Relaxed structures from a DFT study of interstitial O in amorphous InGaZnO4 (cooled at 270 K/ps)

They can include metastable forms and reference structures, such as a clean host or a free molecule. Learned potentials proposed many of the starting structures, and made any amorphous part.

A periodic cell (24 Ga, 24 In, 97 O and 24 Zn atoms, charge -1, net moment 1 μB), relaxed in HSE06:
169
Lattice="12.9061 0 0 0 12.9061 0 0 0 12.9061" pbc="T T T"
Zn 5.704 2.907 0.213
Zn 2.853 3.123 0.154
O 4.349 4.237 0.366
O 4.276 1.621 0.501
O 2.397 6.86 0.453
Zn 6.905 7.429 0.605
O 6.365 12.271 0.572
O 0.774 11.094 0.663
O 10.068 4.214 0.844
Ga 10.695 10.477 0.816
O 7.457 2.671 1.02
O 11.201 12.195 0.996
O 12.119 6.104 1.071
Zn 10.448 2.341 1.302
O 5.01 7.269 1.34
O 8.902 10.538 1.306
In 3.256 8.568 1.379
In 7.987 4.624 1.464
Zn 0.796 2.133 1.573
O 11.58 9.081 1.587
O 1.798 3.982 1.778
In 1.095 5.918 1.767
O 3.949 12.167 1.809
O 8.065 7.722 2.237
O 1.811 9.82 2.22
Ga 4.182 1.169 2.329
In 1.894 11.952 2.323
O 9.588 1.012 2.385
Zn 7.715 1.302 2.431
Zn 10.861 5.387 2.384
Zn 5.827 11.804 2.411
O 2.23 1.181 2.527
O 12.067 1.95 2.563
Ga 8.158 9.508 2.597
Ga 11.165 0.049 2.765
O 6.417 10.079 2.933
O 6.469 5.251 3.013
Ga 5.071 6.552 3.049
O 4.363 2.866 3.126
O 9.089 5.251 3.097
In 0.091 9.079 3.12
O 12.8 12.011 3.136
O 5.915 0.684 3.232
Ga 2.916 3.938 3.291
O 1.145 7.203 3.397
O 3.878 8.357 3.5
O 12.259 4.94 3.726
O 3.599 5.618 3.738
Ga 7.842 6.562 3.707
O 7.674 2.532 4.037
Zn 5.943 3.644 3.956
O 11.567 7.761 4.018
O 9.191 9.94 4.092
Ga 5.443 9.148 4.208
O 6.182 7.447 4.298
In 12.59 3.036 4.485
O 1.771 3.278 4.521
O 2.417 12.27 4.456
Zn 2.115 1.379 4.646
O 10.568 12.377 4.566
In 2.689 7.223 4.847
Ga 10.146 8.539 4.814
Ga 12.438 6.364 4.891
O 8.919 7.239 5.025
O 0.472 9.784 5.045
In 0.425 11.949 5.113
Ga 6.692 1.257 5.198
Ga 8.904 3.128 5.29
Ga 9.127 11.447 5.273
O 7.606 12.494 5.308
O 0.096 1.15 5.523
O 10.707 2.795 5.543
O 5.029 10.229 5.577
O 5.688 2.929 5.762
Zn 11.047 0.816 5.897
O 8.296 4.718 5.952
O 1.09 6.362 5.982
In 3.795 12.022 5.97
O 5.426 0.331 6.332
O 11.264 6.13 6.338
Ga 9.42 6.073 6.416
O 10.788 9.26 6.372
O 2.752 1.188 6.536
O 8.154 1.989 6.55
Ga 12.521 9.765 6.668
O 0.327 3.612 6.836
O 3.333 7.71 6.789
Zn 4.391 2.083 6.916
O 8.413 10.711 6.867
Zn 6.64 4.115 7.027
O 12.563 11.571 6.976
Ga 6.915 11.955 7.046
O 2.715 10.742 7.111
Ga 1.232 5.074 7.348
O 5.762 5.771 7.29
O 10.195 0.012 7.415
Zn 11.385 3.377 7.458
In 4.378 9.483 7.506
O 8.818 7.299 7.646
In 1.123 1.752 7.719
Zn 1.702 7.777 7.844
Ga 8.858 1.07 7.982
Zn 7.025 6.965 8.004
In 9.479 9.277 7.982
O 5.679 11.08 8.046
O 2.87 4.814 8.107
O 0.376 9.038 8.126
O 10.206 4.705 8.234
Zn 11.453 6.358 8.322
O 7.299 0.276 8.511
O 12.039 1.838 8.474
In 4.301 6.385 8.568
O 0.427 6.061 8.719
O 5.568 8.19 8.662
In 11.851 12.557 8.731
O 4.471 2.545 8.78
O 7.207 3.687 8.888
Zn 1.962 11.089 8.855
O 1.139 12.87 8.927
Ga 9 3.814 9.254
O 10.855 7.899 9.278
O 10.914 10.691 9.284
O 9.436 2.039 9.429
In 6.153 1.707 9.585
Ga 3.312 3.761 9.622
O 2.734 7.515 9.563
O 3.675 10.35 9.593
O 1.786 2.563 9.723
Ga 5.19 11.422 9.766
O 8.564 9.284 9.869
O 7.504 6.634 10.011
In 12.345 9.207 10.023
O 4.67 5.007 10.275
Zn 9.304 7.29 10.348
Zn 11.155 2.124 10.435
O 5.08 0.162 10.54
O 0.924 10.544 10.511
In 1.324 6.437 10.614
In 6.595 8.52 10.582
Ga 9.728 10.442 10.69
O 12.023 0.347 10.824
In 6.745 4.857 10.806
Zn 3.623 8.859 10.804
In 1.242 0.737 10.882
O 11.757 3.945 11.023
O 6.077 10.51 11.049
O 8.902 4.228 11.061
Zn 0.672 3.553 11.159
O 2.223 4.722 11.207
O 6.589 2.703 11.354
O 4.917 7.593 11.435
O 0.147 7.823 11.438
O 9.063 11.861 11.557
O 10.194 6.566 11.9
O 2.575 12.434 11.858
Ga 10.436 4.759 12.012
O 10.863 9.677 11.979
Zn 8.363 2.401 12.059
Ga 1.806 10.759 12.083
Zn 10.611 0.01 12.218
O 10.134 1.855 12.302
O 7.597 8.783 12.416
O 1.207 2.191 12.528
In 4.21 6.038 12.481
O 3.202 9.685 12.535
In 7.503 10.859 12.584
In 4.534 12.636 12.551
O 6.935 5.553 12.845
In 11.55 7.752 12.868

A periodic cell (24 Ga, 24 In, 96 O and 24 Zn atoms), relaxed in r2SCAN:
168
Lattice="12.9061 0 0 0 12.9061 0 0 0 12.9061" pbc="T T T"
In 11.418 7.739 0.009
Zn 2.745 3.203 0.082
O 2.375 6.793 0.122
Zn 5.614 2.89 0.165
O 4.287 4.242 0.423
O 4.165 1.644 0.493
O 6.324 12.386 0.54
Zn 6.768 7.583 0.584
O 10.027 4.233 0.811
Ga 10.592 10.498 0.827
O 7.376 2.757 0.987
O 12.073 6.064 1.036
O 11.377 12.138 1.112
Zn 10.399 2.396 1.261
O 1.446 10.162 1.326
O 8.84 10.69 1.345
In 7.925 4.72 1.385
O 4.886 7.313 1.412
In 3.069 8.545 1.412
Zn 0.732 2.103 1.551
In 1.099 5.962 1.625
O 11.423 9.09 1.631
O 1.712 3.997 1.777
O 3.987 12.192 1.843
O 9.422 1.002 2.142
O 7.981 7.795 2.205
Ga 4.129 1.251 2.341
Zn 7.591 1.381 2.386
Zn 10.835 5.359 2.368
In 2.006 11.948 2.414
Zn 5.865 11.905 2.42
O 2.147 1.165 2.538
O 11.991 1.82 2.587
Ga 8.141 9.57 2.599
Ga 10.929 0.135 2.725
O 1.418 7.677 2.773
O 6.425 5.28 3.019
O 9.04 5.339 3.021
In 0.067 9.32 3.038
O 6.432 10.187 2.958
O 4.304 2.955 3.134
Ga 4.992 6.507 3.075
O 5.869 0.782 3.231
Ga 2.856 4.054 3.295
O 3.678 8.822 3.507
O 0.266 11.401 3.472
O 12.224 4.896 3.705
O 3.384 5.817 3.655
Ga 7.781 6.629 3.671
Zn 5.96 3.633 3.921
O 7.739 2.541 4.049
O 11.699 7.76 3.977
O 9.245 9.933 4.075
O 6.053 7.521 4.246
Ga 5.37 9.257 4.158
O 2.802 12.358 4.448
O 10.514 12.413 4.424
O 1.795 3.279 4.541
In 12.636 2.995 4.566
Zn 2.188 1.391 4.681
Ga 10.213 8.506 4.736
In 2.414 7.673 4.814
Ga 12.32 6.276 4.924
O 8.92 7.257 4.978
O 0.852 9.3 5.211
Ga 9.112 11.452 5.23
Ga 6.786 1.331 5.268
Ga 8.997 3.101 5.314
O 7.593 12.484 5.303
In 1.092 11.647 5.435
O 0.288 1.01 5.535
O 10.777 2.682 5.576
O 5.097 10.259 5.634
O 5.724 3.034 5.742
O 1.087 6.268 5.742
Zn 11.339 0.53 5.862
O 8.349 4.698 5.947
In 4.061 12.157 6.112
O 10.889 9.138 6.335
Ga 9.393 6.106 6.407
O 11.228 6.111 6.372
O 5.596 0.523 6.49
O 2.856 1.228 6.587
O 8.181 1.995 6.579
Ga 12.617 9.604 6.673
O 0.332 3.601 6.843
O 12.494 11.453 6.822
Zn 4.411 2.286 6.913
O 3.177 7.774 6.858
O 8.438 10.691 6.852
Zn 6.692 4.164 7.026
O 2.609 10.955 6.974
Ga 6.974 11.951 7.098
Ga 1.283 5.098 7.24
O 5.771 5.806 7.257
O 10.228 12.853 7.33
Zn 11.398 3.297 7.483
In 4.304 9.486 7.465
O 8.814 7.323 7.641
In 1.174 1.698 7.745
Ga 8.924 1.03 7.958
Zn 7.007 7.029 7.968
In 9.568 9.28 7.952
O 5.506 11.237 7.971
O 2.898 4.761 8.057
Zn 1.658 7.729 8.102
O 10.262 4.666 8.274
O 0.547 9.265 8.284
Zn 11.524 6.256 8.373
O 12.074 1.756 8.473
In 4.287 6.377 8.544
O 7.4 0.199 8.595
O 0.539 6.136 8.647
O 5.551 8.231 8.637
In 11.851 12.493 8.706
O 4.494 2.585 8.806
O 7.224 3.675 8.867
Zn 1.839 10.925 8.865
O 1.102 12.722 8.963
O 10.928 7.881 9.219
Ga 9.019 3.777 9.256
O 10.92 10.664 9.289
O 9.479 2.005 9.401
O 3.589 10.277 9.502
In 6.126 1.625 9.575
Ga 3.277 3.743 9.64
O 1.797 2.416 9.723
O 2.791 7.47 9.719
Ga 5.061 11.428 9.741
O 8.607 9.281 9.835
O 7.524 6.637 9.957
In 12.339 9.198 10.136
Zn 9.343 7.244 10.222
O 4.656 5.046 10.297
O 4.829 0.152 10.537
Zn 11.147 2.06 10.451
In 6.672 8.555 10.54
In 6.745 4.845 10.736
Ga 9.705 10.468 10.697
Zn 3.714 8.857 10.838
O 0.88 10.524 10.818
O 11.979 0.278 10.853
O 6.104 10.564 10.93
In 1.197 0.579 10.963
Zn 0.607 3.443 11.023
O 11.711 3.922 10.955
In 1.487 6.453 10.962
O 8.862 4.189 11.071
O 2.198 4.541 11.153
O 6.552 2.653 11.335
O 0.049 7.748 11.501
O 5.064 7.662 11.505
O 9.1 11.889 11.611
O 10.116 6.556 11.858
Ga 10.422 4.753 11.971
O 10.834 9.697 11.998
Zn 8.322 2.365 12.071
Zn 10.653 0.003 12.315
O 10.114 1.835 12.284
O 2.304 12.371 12.331
O 7.618 8.885 12.428
Ga 1.78 10.58 12.391
O 1.112 2.174 12.52
In 4.407 6.037 12.494
O 3.38 9.688 12.555
In 7.442 10.951 12.567
In 4.409 12.622 12.598
O 6.801 5.658 12.8

A periodic cell (24 Ga, 24 In, 97 O and 24 Zn atoms, charge -1, net moment 1 μB), relaxed in HSE06:
169
Lattice="12.9061 0 0 0 12.9061 0 0 0 12.9061" pbc="T T T"
Zn 2.845 2.972 0.132
O 4.264 4.205 0.145
Zn 5.665 2.938 0.266
O 4.285 1.576 0.572
O 2.401 6.964 0.58
O 6.262 12.198 0.623
Zn 6.849 7.36 0.687
O 10.065 4.278 0.784
Ga 10.617 10.471 0.75
O 11.216 12.171 0.842
O 7.425 2.716 1.045
O 12.097 6.17 1.041
Zn 10.48 2.41 1.244
O 8.873 10.518 1.329
In 8.038 4.648 1.512
O 5.063 7.319 1.5
In 3.335 8.55 1.506
O 11.617 9.121 1.456
Zn 0.822 2.174 1.59
In 1.067 5.939 1.749
O 1.581 10.045 1.694
O 1.811 4 1.767
O 4.035 12.204 2.115
O 9.597 1.001 2.267
Zn 10.87 5.43 2.337
Ga 4.232 1.221 2.424
Zn 7.76 1.359 2.428
O 8.099 7.675 2.356
In 1.976 12.082 2.376
O 12.045 1.986 2.458
Zn 5.928 11.844 2.533
Ga 11.193 0.113 2.594
O 2.276 1.278 2.611
Ga 8.216 9.47 2.66
O 6.478 10.076 2.917
O 12.828 12.076 2.872
O 4.436 2.976 3.041
In 0.072 9.156 3.023
O 6.57 5.238 3.1
Ga 5.166 6.451 3.083
O 9.166 5.23 3.162
O 6.004 0.749 3.287
Ga 2.93 3.964 3.283
O 1.221 7.397 3.264
O 12.347 5.004 3.611
O 3.73 8.692 3.581
O 3.603 5.676 3.708
Ga 7.923 6.53 3.864
O 7.727 2.566 4.028
Zn 5.994 3.625 3.977
O 11.573 7.816 4.001
Ga 5.448 9.161 4.133
O 9.237 9.967 4.145
O 6.121 7.456 4.356
In 12.641 3.166 4.527
O 2.255 12.261 4.52
O 10.671 12.391 4.511
O 1.847 3.297 4.555
Zn 2.012 1.378 4.767
Ga 12.424 6.398 4.834
In 2.683 7.275 4.811
Ga 10.183 8.563 4.897
O 0.339 9.977 4.904
In 0.094 12.054 4.937
Ga 6.721 1.26 5.168
O 8.946 7.276 5.198
O 12.904 1.219 5.307
Ga 8.896 3.261 5.273
Ga 9.212 11.487 5.353
O 7.7 12.567 5.371
O 10.694 2.929 5.482
O 5.207 10.33 5.512
O 5.661 2.857 5.738
O 1.145 6.16 5.729
Zn 10.959 0.998 5.787
O 8.185 4.84 5.858
In 3.701 11.923 5.916
O 5.375 0.227 6.232
O 11.285 6.123 6.29
O 10.82 9.442 6.395
O 8.133 2.121 6.554
Ga 9.453 5.98 6.596
O 2.651 1.07 6.661
O 3.467 7.763 6.706
Ga 12.624 9.861 6.698
Zn 4.373 1.919 6.827
O 0.346 3.562 6.801
O 8.341 10.697 6.878
Zn 6.598 4.051 7.034
O 0.375 8.115 7.036
O 12.655 11.699 6.96
Ga 6.848 11.949 7.037
O 10.127 0.032 7.236
O 2.887 10.523 7.19
Ga 1.242 5.086 7.25
O 5.788 5.751 7.306
In 4.735 9.413 7.308
Zn 11.443 3.497 7.514
O 8.907 7.266 7.834
Ga 8.807 1.086 7.907
O 2.933 4.853 7.902
Zn 2.069 8.589 7.89
In 1.173 1.786 7.972
O 9.99 4.622 8.044
Zn 11.851 6.963 7.966
In 9.497 9.342 7.99
Zn 7.071 6.873 8.067
O 5.607 11.119 8.136
O 12.033 1.83 8.439
In 4.236 6.449 8.445
O 7.252 0.292 8.47
O 0.587 9.78 8.558
O 4.524 2.414 8.663
O 0.267 5.753 8.681
O 5.607 8.168 8.675
In 11.751 12.617 8.651
Zn 2.01 11.269 8.792
O 7.101 3.636 8.92
Ga 8.904 3.75 9.201
O 11.02 8.133 9.203
Ga 3.446 3.733 9.334
O 10.757 10.841 9.317
O 1.112 12.886 9.261
O 9.416 1.99 9.379
O 2.698 7.617 9.49
In 6.115 1.622 9.661
O 1.875 2.844 9.652
O 8.511 9.205 9.845
O 3.413 10.578 9.936
Ga 5.069 11.386 9.87
O 7.486 6.566 10.042
Zn 9.4 7.211 10.053
O 4.558 4.995 10.171
In 12.292 9.547 10.253
In 1.109 6.549 10.357
Zn 11.099 2.127 10.452
O 4.958 0.118 10.696
In 6.586 8.402 10.655
Ga 9.536 10.459 10.674
O 11.75 0.291 10.794
In 6.666 4.839 10.852
Zn 3.619 8.905 10.869
O 11.786 3.849 11.048
O 8.881 4.195 11.005
O 6.021 10.392 11.039
Zn 0.763 3.534 11.131
In 0.854 0.162 11.374
O 6.518 2.698 11.379
O 4.822 7.512 11.433
O 0.211 8.017 11.429
O 1.929 5.072 11.458
O 0.525 10.885 11.454
O 10.313 6.539 11.641
O 8.829 11.827 11.579
Ga 10.436 4.739 11.913
O 10.704 9.663 11.924
Zn 8.297 2.467 12.087
Zn 10.33 0.005 12.194
In 3.775 5.95 12.214
O 10.044 1.871 12.301
O 1.176 2.065 12.49
O 7.536 8.716 12.496
O 3.365 9.705 12.671
Ga 1.734 10.496 12.731
In 7.36 10.76 12.664
In 4.39 12.541 12.713
In 11.535 7.74 12.76
O 6.99 5.516 12.88
O 2.245 12.325 12.855

A periodic cell (24 Ga, 24 In, 97 O and 24 Zn atoms, charge -2), relaxed in r2SCAN:
169
Lattice="12.9061 0 0 0 12.9061 0 0 0 12.9061" pbc="T T T"
Zn 2.824 2.984 0.166
Zn 5.659 2.935 0.28
O 4.261 4.204 0.262
O 4.283 1.567 0.559
O 2.35 6.944 0.723
Zn 6.901 7.348 0.704
Ga 10.614 10.481 0.712
O 6.303 12.229 0.662
O 10.063 4.294 0.797
O 11.24 12.171 0.769
O 7.419 2.7 1.036
O 12.059 6.185 1.102
Zn 10.457 2.411 1.201
O 8.877 10.515 1.329
O 5.068 7.307 1.443
O 11.621 9.147 1.43
In 8.06 4.622 1.548
In 3.338 8.571 1.537
Zn 0.798 2.195 1.625
O 1.601 10.019 1.689
O 1.79 3.998 1.809
In 0.996 5.94 1.948
O 4.047 12.178 2.107
O 9.552 0.951 2.17
O 11.991 1.912 2.32
In 1.959 12.1 2.336
Ga 4.241 1.219 2.418
Zn 7.737 1.312 2.403
O 8.133 7.663 2.379
Ga 11.196 0.121 2.524
Zn 10.886 5.497 2.475
O 2.289 1.299 2.567
Zn 5.944 11.835 2.57
Ga 8.226 9.475 2.681
O 12.816 12.048 2.837
O 4.468 2.977 3.021
In 0.036 9.227 3.029
O 6.473 10.062 2.951
O 6.585 5.259 3.091
Ga 5.182 6.494 3.068
O 6.001 0.749 3.287
Ga 2.97 3.977 3.28
O 9.185 5.173 3.255
O 1.17 7.456 3.448
O 3.788 8.648 3.619
O 12.447 5.144 3.66
O 3.633 5.693 3.682
Ga 7.935 6.524 3.919
O 7.738 2.596 3.976
Zn 6 3.648 3.964
O 11.528 7.841 3.96
O 9.241 10.024 4.143
Ga 5.479 9.175 4.241
O 6.153 7.45 4.374
O 2.249 12.318 4.471
O 10.691 12.454 4.47
O 1.966 3.289 4.612
Zn 2.013 1.385 4.728
In 12.774 3.415 4.768
In 2.725 7.251 4.89
Ga 10.191 8.622 4.89
O 0.34 10.081 4.858
In 0.069 12.124 4.938
Ga 12.615 6.662 4.981
Ga 6.768 1.294 5.175
Ga 8.918 3.352 5.188
O 8.965 7.319 5.225
O 0.002 1.318 5.267
O 7.715 12.573 5.337
Ga 9.271 11.539 5.399
O 10.717 3.03 5.484
O 1.33 5.844 5.633
O 5.216 10.319 5.624
Zn 10.953 1.099 5.688
O 5.677 2.905 5.734
O 8.164 4.896 5.848
In 3.715 11.996 5.873
O 5.405 0.277 6.211
O 11.318 6.024 6.259
O 10.817 9.557 6.364
O 8.173 2.162 6.482
O 0.24 7.981 6.537
O 2.667 1.097 6.644
Ga 9.488 5.995 6.592
Ga 12.703 9.806 6.661
Zn 4.371 1.977 6.8
O 3.36 7.743 6.828
O 0.362 3.554 6.921
O 8.333 10.71 6.876
Zn 6.604 4.093 7.028
O 2.768 10.647 7.047
O 12.703 11.684 6.971
Ga 6.817 11.911 6.986
O 10.137 0.039 7.122
Ga 1.346 5.057 7.282
O 5.771 5.776 7.324
In 4.472 9.492 7.483
Zn 11.425 3.502 7.564
Ga 8.814 1.089 7.83
Zn 11.884 7.032 7.844
O 8.904 7.267 7.84
Zn 1.711 8.148 7.877
In 1.204 1.735 8.01
O 3.009 4.787 7.963
Zn 7.052 6.936 8.03
In 9.505 9.354 7.968
O 9.978 4.636 8.064
O 5.596 11.151 8.147
O 7.271 0.291 8.413
O 12.031 1.818 8.447
O 0.608 9.662 8.514
O 0.39 5.937 8.614
In 4.251 6.438 8.554
In 11.741 12.599 8.609
O 4.5 2.348 8.674
O 5.581 8.195 8.691
Zn 1.927 11.175 8.707
O 7.078 3.611 8.901
Ga 8.881 3.735 9.191
O 11.034 8.108 9.158
O 9.426 1.976 9.323
O 10.743 10.835 9.294
O 1.136 12.84 9.268
Ga 3.467 3.675 9.404
O 2.64 7.533 9.545
In 6.131 1.588 9.64
O 1.862 2.824 9.702
O 3.472 10.405 9.708
O 8.495 9.2 9.83
Ga 5.051 11.37 9.876
O 7.473 6.563 10.024
Zn 9.401 7.182 9.997
In 12.304 9.517 10.213
O 4.563 4.94 10.251
Zn 11.11 2.128 10.41
In 1.074 6.468 10.475
O 4.916 0.098 10.7
In 6.57 8.404 10.657
Ga 9.522 10.459 10.657
O 11.739 0.284 10.768
Zn 3.565 8.838 10.829
In 6.664 4.839 10.872
O 11.784 3.874 11.012
O 8.859 4.177 10.999
O 5.974 10.397 11.096
Zn 0.745 3.487 11.186
In 0.848 0.147 11.376
O 6.496 2.67 11.382
O 4.801 7.463 11.405
O 0.522 10.863 11.429
O 0.205 8.013 11.468
O 1.939 5.005 11.566
O 10.307 6.528 11.604
O 8.811 11.84 11.555
Ga 10.413 4.727 11.915
O 10.687 9.65 11.896
Zn 8.271 2.437 12.082
Zn 10.317 0.019 12.159
O 10.036 1.892 12.24
In 3.776 5.97 12.357
O 1.176 2.044 12.511
O 7.549 8.707 12.496
O 3.34 9.652 12.616
Ga 1.708 10.451 12.72
In 7.365 10.763 12.681
In 4.407 12.517 12.733
In 11.502 7.726 12.775
O 7.013 5.513 12.903
O 2.242 12.283 12.859

A periodic cell (24 Ga, 24 In, 97 O and 24 Zn atoms, charge -2), relaxed in HSE06:
169
Lattice="12.9061 0 0 0 12.9061 0 0 0 12.9061" pbc="T T T"
Zn 2.839 2.968 0.177
O 4.253 4.212 0.212
Zn 5.666 2.962 0.273
O 4.306 1.578 0.572
O 6.268 12.18 0.636
O 2.352 6.92 0.741
Zn 6.872 7.351 0.693
Ga 10.605 10.453 0.716
O 10.061 4.293 0.782
O 11.219 12.142 0.785
O 7.424 2.726 1.043
O 12.074 6.187 1.104
Zn 10.453 2.407 1.185
O 8.865 10.491 1.316
O 11.636 9.133 1.425
In 8.065 4.649 1.523
O 5.056 7.309 1.457
In 3.321 8.55 1.537
Zn 0.808 2.186 1.622
O 1.598 10.039 1.705
O 1.798 3.997 1.815
In 0.995 5.925 1.95
O 4.037 12.199 2.114
O 9.556 0.951 2.179
O 11.991 1.904 2.275
Ga 4.244 1.222 2.425
Zn 7.752 1.348 2.42
O 8.103 7.68 2.364
In 1.968 12.098 2.369
Ga 11.202 0.131 2.509
Zn 10.894 5.492 2.468
Zn 5.929 11.838 2.549
O 2.296 1.293 2.577
Ga 8.205 9.48 2.678
O 12.827 12.09 2.841
O 4.465 2.978 3.031
In 0.039 9.205 3.027
O 6.464 10.071 2.958
O 6.581 5.255 3.088
Ga 5.177 6.479 3.066
O 9.17 5.217 3.203
O 6.01 0.75 3.286
Ga 2.964 3.967 3.292
O 1.164 7.44 3.441
O 3.766 8.638 3.605
O 12.438 5.128 3.675
O 3.631 5.683 3.688
Ga 7.928 6.54 3.885
O 7.746 2.585 4.013
Zn 6.011 3.639 3.968
O 11.53 7.843 3.967
O 9.223 10.006 4.145
Ga 5.457 9.164 4.214
O 6.139 7.45 4.359
O 2.246 12.31 4.495
O 10.673 12.437 4.485
O 1.945 3.287 4.607
Zn 1.992 1.382 4.749
In 12.764 3.415 4.795
O 0.305 10.088 4.84
In 2.721 7.234 4.876
Ga 10.18 8.605 4.89
In 0.05 12.123 4.93
Ga 12.606 6.656 4.98
Ga 6.755 1.282 5.181
O 12.889 1.316 5.236
O 8.954 7.303 5.207
Ga 8.911 3.312 5.253
Ga 9.249 11.519 5.38
O 7.706 12.569 5.363
O 10.713 3.011 5.508
O 1.319 5.859 5.639
O 5.187 10.304 5.595
Zn 10.95 1.077 5.707
O 5.679 2.889 5.741
O 8.182 4.871 5.872
In 3.708 11.978 5.882
O 5.39 0.258 6.214
O 11.311 6.05 6.258
O 10.806 9.53 6.366
O 8.159 2.13 6.515
O 0.253 8.001 6.539
Ga 9.487 5.994 6.59
O 2.652 1.102 6.662
Ga 12.681 9.813 6.651
Zn 4.372 1.953 6.812
O 3.38 7.752 6.79
O 0.366 3.552 6.924
O 8.348 10.719 6.887
Zn 6.593 4.096 7.034
O 12.687 11.685 6.959
Ga 6.834 11.925 7.015
O 2.806 10.631 7.082
O 10.15 0.055 7.171
Ga 1.336 5.062 7.28
O 5.773 5.784 7.326
In 4.518 9.479 7.44
Zn 11.431 3.489 7.589
Zn 11.899 7.051 7.84
O 8.905 7.276 7.824
Zn 1.748 8.223 7.834
Ga 8.817 1.083 7.866
In 1.216 1.74 8.04
O 3.002 4.806 7.953
Zn 7.055 6.941 8.037
In 9.512 9.353 7.974
O 9.988 4.638 8.071
O 5.604 11.138 8.141
O 7.267 0.296 8.444
O 12.056 1.81 8.46
In 4.247 6.447 8.527
O 0.599 9.684 8.515
O 0.367 5.913 8.613
In 11.755 12.598 8.616
O 4.515 2.361 8.676
O 5.571 8.197 8.686
Zn 1.942 11.173 8.731
O 7.087 3.623 8.908
Ga 8.885 3.748 9.194
O 11.038 8.125 9.154
O 9.433 1.996 9.331
O 10.758 10.838 9.307
O 1.142 12.846 9.279
Ga 3.481 3.695 9.382
O 2.646 7.555 9.502
In 6.128 1.601 9.651
O 1.886 2.842 9.697
O 8.508 9.194 9.828
O 3.462 10.456 9.772
Ga 5.061 11.371 9.871
O 7.475 6.569 10.025
Zn 9.41 7.198 10.008
O 4.572 4.957 10.22
In 12.312 9.527 10.213
Zn 11.105 2.116 10.434
In 1.086 6.498 10.424
In 6.564 8.396 10.65
O 4.946 0.099 10.7
Ga 9.54 10.439 10.66
O 11.754 0.278 10.777
Zn 3.571 8.849 10.824
In 6.66 4.849 10.857
O 11.791 3.855 11.034
O 8.865 4.191 10.999
O 5.997 10.385 11.061
Zn 0.766 3.503 11.188
In 0.853 0.136 11.377
O 6.499 2.69 11.373
O 4.79 7.46 11.403
O 0.206 8.009 11.44
O 1.93 5.051 11.529
O 0.519 10.863 11.451
O 10.333 6.529 11.605
O 8.823 11.808 11.561
Ga 10.425 4.731 11.908
O 10.696 9.632 11.901
Zn 8.273 2.467 12.084
Zn 10.323 0.001 12.165
O 10.019 1.868 12.239
In 3.749 5.974 12.336
O 1.196 2.039 12.498
O 7.525 8.704 12.482
O 3.309 9.61 12.631
Ga 1.716 10.463 12.735
In 7.362 10.75 12.658
In 4.403 12.55 12.723
In 11.536 7.718 12.765
O 2.267 12.285 12.838
O 7.005 5.511 12.888
